Relaxed surfaces of Zr5Ga5Sn3In7 (F222)

Miller indices refer to the conventional cell with roughly a = 5.9 Å, b = 29.3 Å, c = 9.6 Å. A slab's termination, or an adsorbate's site, needn't be the most stable one. Unless it was free, the lattice is the bulk crystal's, which may come from another functional.

A (101) slab (25 Ga, 35 In, 15 Sn and 25 Zr atoms), relaxed in r2SCAN:
100
Lattice="5.638 0 0 0 29.2844 0 0 0 25.006" pbc="T T F"
In 4.36 16.156 7.25
In 4.418 27.835 7.231
Sn 4.372 1.509 7.255
In 4.365 4.421 7.312
Sn 4.373 7.393 7.27
In 4.364 10.301 7.304
Sn 4.353 13.247 7.255
Ga 1.613 17.587 7.347
In 4.373 19.093 7.325
In 4.397 21.979 7.289
Ga 1.613 23.483 7.349
In 4.389 24.939 7.333
Ga 1.746 29.266 7.319
Ga 1.603 5.771 7.393
Ga 1.616 11.636 7.389
Zr 1.663 2.877 7.652
Zr 1.661 8.721 7.658
Zr 1.643 14.622 7.69
Zr 1.651 20.538 7.694
Zr 1.668 26.4 7.682
In 0.247 1.481 9.928
Ga 3.249 2.951 9.937
In 0.268 4.408 9.942
In 0.235 7.304 9.94
Ga 3.25 8.82 9.938
In 0.273 10.232 9.939
In 0.234 13.124 9.933
Ga 3.243 14.622 9.94
Sn 0.244 16.098 9.932
Sn 0.248 21.965 9.945
Sn 0.257 27.848 9.919
Zr 3.101 17.523 10.045
In 0.267 19.012 9.952
Ga 3.224 20.437 9.981
Zr 3.11 23.369 10.023
In 0.281 24.891 9.952
Ga 3.249 26.307 9.964
Zr 3.085 5.897 10.059
Zr 3.086 11.742 10.072
Zr 3.101 29.27 10.058
Sn 1.739 1.451 12.503
Zr 4.558 2.874 12.503
In 1.739 4.369 12.503
Ga 4.558 5.797 12.503
Sn 1.739 7.326 12.503
Zr 4.558 8.739 12.503
In 1.739 10.238 12.503
Ga 4.558 11.666 12.503
Sn 1.739 13.194 12.503
Zr 4.558 14.63 12.503
In 1.739 16.113 12.503
Ga 4.558 17.59 12.503
In 1.739 19.048 12.503
Zr 4.558 20.525 12.503
In 1.739 21.941 12.503
Ga 4.558 23.466 12.503
In 1.739 24.876 12.503
Zr 4.558 26.382 12.503
In 1.739 27.767 12.503
Ga 4.558 29.272 12.503
Zr 0.393 5.897 14.947
Zr 0.391 11.742 14.934
Zr 0.377 29.27 14.948
Zr 0.377 17.523 14.961
Ga 0.254 20.437 15.025
Zr 0.367 23.369 14.983
Ga 0.229 26.307 15.042
In 3.23 1.481 15.078
Ga 0.228 2.951 15.069
In 3.21 4.408 15.064
In 3.242 7.304 15.066
Ga 0.227 8.82 15.068
In 3.205 10.232 15.066
In 3.244 13.124 15.073
Ga 0.235 14.622 15.066
Sn 3.233 16.098 15.074
In 3.21 19.012 15.054
Sn 3.229 21.965 15.061
In 3.196 24.891 15.054
Sn 3.22 27.848 15.087
Zr 1.817 8.721 17.348
Zr 1.834 14.622 17.316
Zr 1.826 20.538 17.312
Zr 1.809 26.4 17.324
Zr 1.814 2.877 17.354
Ga 1.875 5.771 17.613
Ga 1.861 11.636 17.617
In 4.751 4.421 17.694
Sn 4.742 7.393 17.736
In 4.752 10.301 17.702
Ga 1.865 17.587 17.659
In 4.743 19.093 17.681
In 4.719 21.979 17.717
Ga 1.864 23.483 17.657
In 4.727 24.939 17.673
Ga 1.731 29.266 17.687
Sn 4.744 1.509 17.751
Sn 4.763 13.247 17.75
In 4.755 16.156 17.756
In 4.698 27.835 17.775

A (051) slab (25 Ga, 35 In, 15 Sn and 25 Zr atoms), relaxed in r2SCAN:
100
Lattice="5.8534 0 0 0 28.1946 0 0 0 25.095" pbc="T T F"
Sn 4.483 10.601 7.249
In 1.424 5.01 7.345
In 1.541 10.671 7.327
Ga 2.873 13.652 7.34
In 1.439 16.296 7.333
In 1.563 21.908 7.261
Sn 4.501 21.905 7.304
Sn 4.463 27.537 7.271
In 1.519 27.602 7.327
Ga 2.866 2.382 7.353
In 4.405 5.04 7.397
In 4.409 16.322 7.362
Ga 2.901 24.897 7.361
Ga 2.948 7.745 7.462
Ga 2.95 19.104 7.455
Zr 5.819 13.57 7.649
Zr 5.812 2.285 7.66
Zr 5.848 24.843 7.734
Zr 0.02 7.936 7.79
Zr 0.026 19.212 7.76
In 4.351 0.888 9.934
In 1.458 12.193 9.943
In 4.356 12.152 9.904
In 1.454 0.922 9.962
Ga 5.832 3.807 9.995
Sn 1.462 6.512 10.025
Zr 2.905 9.333 10.029
Ga 5.835 9.564 10.016
Ga 5.842 15.106 9.978
Sn 1.478 17.799 10.009
In 4.396 17.811 10.02
Ga 5.837 20.807 9.99
Sn 1.48 23.432 9.956
In 4.383 23.438 9.983
Ga 5.838 26.49 9.988
Zr 2.911 3.774 10.131
In 4.386 6.533 10.051
Zr 2.92 15.046 10.116
Zr 2.915 20.632 10.127
Zr 2.916 26.274 10.067
In 1.449 2.375 12.548
Sn 4.397 2.375 12.548
Zr 5.835 5.17 12.533
Ga 2.914 10.793 12.501
In 1.448 13.637 12.509
Sn 4.392 13.639 12.506
Ga 2.916 16.472 12.548
Zr 5.844 16.472 12.548
Zr 5.841 22.086 12.532
In 1.431 24.92 12.522
In 4.382 24.92 12.53
Ga 2.909 27.734 12.482
Ga 2.909 5.211 12.613
In 1.431 8.025 12.573
In 4.382 8.025 12.565
Zr 5.841 10.859 12.563
In 1.448 19.308 12.586
Sn 4.392 19.306 12.589
Ga 2.914 22.152 12.594
Zr 5.835 27.775 12.562
Zr 2.911 0.976 14.964
Zr 2.916 6.671 15.028
Zr 2.915 12.313 14.968
Zr 2.92 17.899 14.979
In 4.386 26.412 15.044
Ga 5.832 0.944 15.1
In 1.454 3.828 15.133
Ga 5.838 6.455 15.107
Sn 1.48 9.513 15.139
In 4.383 9.507 15.112
Ga 5.837 12.138 15.105
Sn 1.478 15.146 15.086
In 4.396 15.134 15.075
Ga 5.842 17.839 15.118
Ga 5.835 23.38 15.079
Zr 2.905 23.611 15.066
Sn 1.462 26.433 15.07
In 4.351 3.862 15.161
In 1.458 20.752 15.152
In 4.356 20.793 15.191
Zr 0.026 13.732 17.335
Zr 0.02 25.009 17.306
Zr 5.812 2.465 17.435
Zr 5.848 8.102 17.361
Zr 5.819 19.375 17.446
Ga 2.95 13.841 17.64
Ga 2.948 25.2 17.633
Ga 2.866 2.368 17.742
Ga 2.901 8.048 17.734
In 4.409 16.623 17.733
In 1.424 27.935 17.75
In 4.405 27.904 17.698
In 1.519 5.343 17.768
Sn 4.463 5.407 17.824
In 1.563 11.037 17.835
Sn 4.501 11.039 17.791
In 1.439 16.649 17.762
Ga 2.873 19.293 17.755
In 1.541 22.274 17.768
Sn 4.483 22.344 17.846

A (111) slab (15 Ga, 21 In, 9 Sn and 15 Zr atoms), relaxed in r2SCAN with the first 24 atoms held:
60
Lattice="5.638 0 0 -1.5193 14.8543 0 0 0 29.5373" pbc="T T F"
In 4.338 9.69 11.936
Ga 1.519 11.084 12.174
Sn 4.338 12.59 12.432
Zr 1.519 14.012 12.674
In 0.219 0.65 12.929
Ga 3.039 2.086 13.175
In 0.219 3.511 13.418
Zr 3.039 4.966 13.667
In 0.219 6.374 13.907
Ga 3.039 7.863 14.162
In 0.219 9.237 14.396
Zr 3.039 10.743 14.654
In 0.219 12.098 14.885
Ga 3.039 13.591 15.14
Sn 1.739 0.158 15.383
Zr 4.558 1.584 15.627
In 1.739 3.058 15.879
Ga 4.558 4.464 16.119
Sn 1.739 5.953 16.373
Zr 4.558 7.361 16.614
In 1.739 8.848 16.868
Ga 4.558 10.241 17.106
Sn 1.739 11.747 17.363
Zr -1.08 13.169 17.606
Sn 1.309 13.504 7.396
In 2.829 1.54 7.773
Zr 0.115 0.089 7.984
Ga 0.093 2.992 8.102
In 2.845 4.411 8.304
In 2.878 7.242 8.779
Zr 0.127 5.806 8.95
Ga -0.024 8.761 9.121
In 2.795 10.131 9.314
Zr 0.08 11.631 9.836
In 2.913 12.938 9.806
Ga 0.263 14.471 10.133
Sn 4.357 1.051 10.406
Zr 1.575 2.444 10.75
In 4.375 3.908 10.899
Ga 1.699 5.306 11.171
Sn 4.351 6.813 11.397
Zr 1.57 8.179 11.684
In 1.749 14.611 17.951
Ga 0.23 1.219 18.17
In 3.218 2.655 18.41
Zr 0.392 4.131 18.535
In 3.256 5.495 18.922
Ga 0.228 6.957 19.12
In 3.266 8.409 19.241
Zr 0.419 9.867 19.495
In 3.33 11.311 20.13
Ga 0.276 12.76 20.26
Zr 1.824 0.781 20.4
Sn 3.247 14.223 20.6
In 4.723 2.278 21.038
Ga 1.815 3.578 21.156
Zr 1.786 6.495 21.336
Sn 4.684 5.222 21.636
Ga 2.232 9.294 21.704
In 4.797 8.196 21.849

A (010) slab (5 Ga, 7 In, 3 Sn and 5 Zr atoms), relaxed in r2SCAN with the first 8 atoms held:
20
Lattice="5.638 0 0 -2.5995 5.003 0 0 0 28.2286" pbc="T T F"
Ga 0 0 11.947
Zr 1.519 2.501 11.866
In -1.3 2.501 13.341
In 2.819 0 13.374
Ga 1.519 2.501 14.787
Zr 0 0 14.869
In -1.3 2.501 16.244
Sn 2.819 0 16.315
In 2.819 0 7.452
In -1.3 2.501 7.523
Ga 1.519 2.501 8.642
Zr 0 0 9.048
Sn 2.819 0 10.401
In -1.3 2.501 10.433
Ga 0 0 17.638
Zr 1.519 2.501 17.601
In 2.819 0 19.445
Sn -1.3 2.501 19.415
Zr 0 0 20.344
Ga 1.519 2.501 20.625
